Relaxed surfaces of Mo2Li3CuO8 (R3)

Miller indices refer to the conventional cell with roughly a = 14.4 Å, c = 9.6 Å. A slab's termination, or an adsorbate's site, needn't be the most stable one. Unless it was free, the lattice is the bulk crystal's, which may come from another functional.

A (21-31) slab (6 Cu, 18 Li, 12 Mo and 48 O atoms), relaxed in r2SCAN+U with the first 26 atoms held:
84
Lattice="8.9016 0 0 -0.6881 15.2067 0 0 0 22.6637" pbc="T T F"
O 1.179 6.151 6.245
O 7.024 10.766 6.322
O 2.028 0.331 6.401
O 4.182 15.091 6.55
Cu 7.751 9.167 6.748
Li 5.701 14.074 6.717
Cu 2.077 2.091 6.797
O 7.536 5.083 6.828
O 4.473 5.578 6.774
Cu 2.922 6.65 6.8
O 1.542 10.351 7.035
O 7.289 14.958 7.042
Li 1.037 12.181 7.194
Li 7.131 3.365 7.322
Mo -0.089 6.078 7.463
Mo 2.702 14.998 7.455
O 2.487 3.652 7.603
O 8.24 7.773 7.777
O 5.542 12.586 7.929
O 2.408 13.289 7.871
Mo 4.11 4.36 7.988
Mo 6.889 11.431 7.986
O 8.572 2.369 8.085
O 5.4 3.141 8.058
O 2.652 7.92 8.27
O -0.503 12.289 8.298
Mo 8.283 0.644 8.499
Mo 2.089 9.608 8.526
Li 3.845 12.424 8.847
O 3.626 0.757 8.945
Li 0.998 3.535 8.934
O 0.471 5.375 8.999
O 6.612 10.185 9.241
O 3.46 10.564 9.163
O 0.059 15.132 9.404
O 6.81 0.569 9.51
Li 5.23 1.693 9.459
Li 7.971 8.722 9.532
O 3.98 5.145 9.572
O 0.776 9.658 9.718
Li 3.209 6.913 9.89
Li -0.048 13.24 9.934
Cu 4.888 9.752 10.256
Cu 2.277 0.924 10.386
O 3.967 13.528 10.453
O 1.563 2.762 10.589
Li 0.21 6.159 10.783
O 7.484 7.263 10.77
O 4.676 7.887 10.825
Cu 5.822 14.274 10.759
O 7.205 12.906 10.936
O 1.368 12.519 11.106
O 4.935 2.427 11.236
Li 4.424 4.287 11.236
O 1.825 7.118 11.2
Li 0.975 10.629 11.422
Mo 2.702 13.515 11.695
Mo 6.033 7.223 11.782
O 5.345 10.842 11.867
O 2.079 15.163 12.044
O 0.047 4.71 12.118
Mo 1.421 3.575 12.178
Mo 6.854 11.716 12.238
O 5.69 5.516 12.315
O 2.42 9.72 12.405
O 8.197 10.559 12.435
O 2.948 4.425 12.503
O 5.291 15.193 12.554
Mo 2.109 7.982 12.728
Mo 5.462 1.698 12.786
Li 7.226 4.381 12.801
Li 3.777 10.881 12.915
O 6.366 8.204 13.175
O 3.427 12.79 13.156
O 1.174 2.364 13.398
O 6.759 2.696 13.396
Li 4.074 5.526 13.497
Li 8.054 8.968 13.479
Li 2.472 1.046 13.605
O 3.448 7.25 13.602
O 0.641 7.888 13.67
O 6.543 12.564 13.733
Li 5.072 13.723 13.714
O 4.167 1.71 13.962
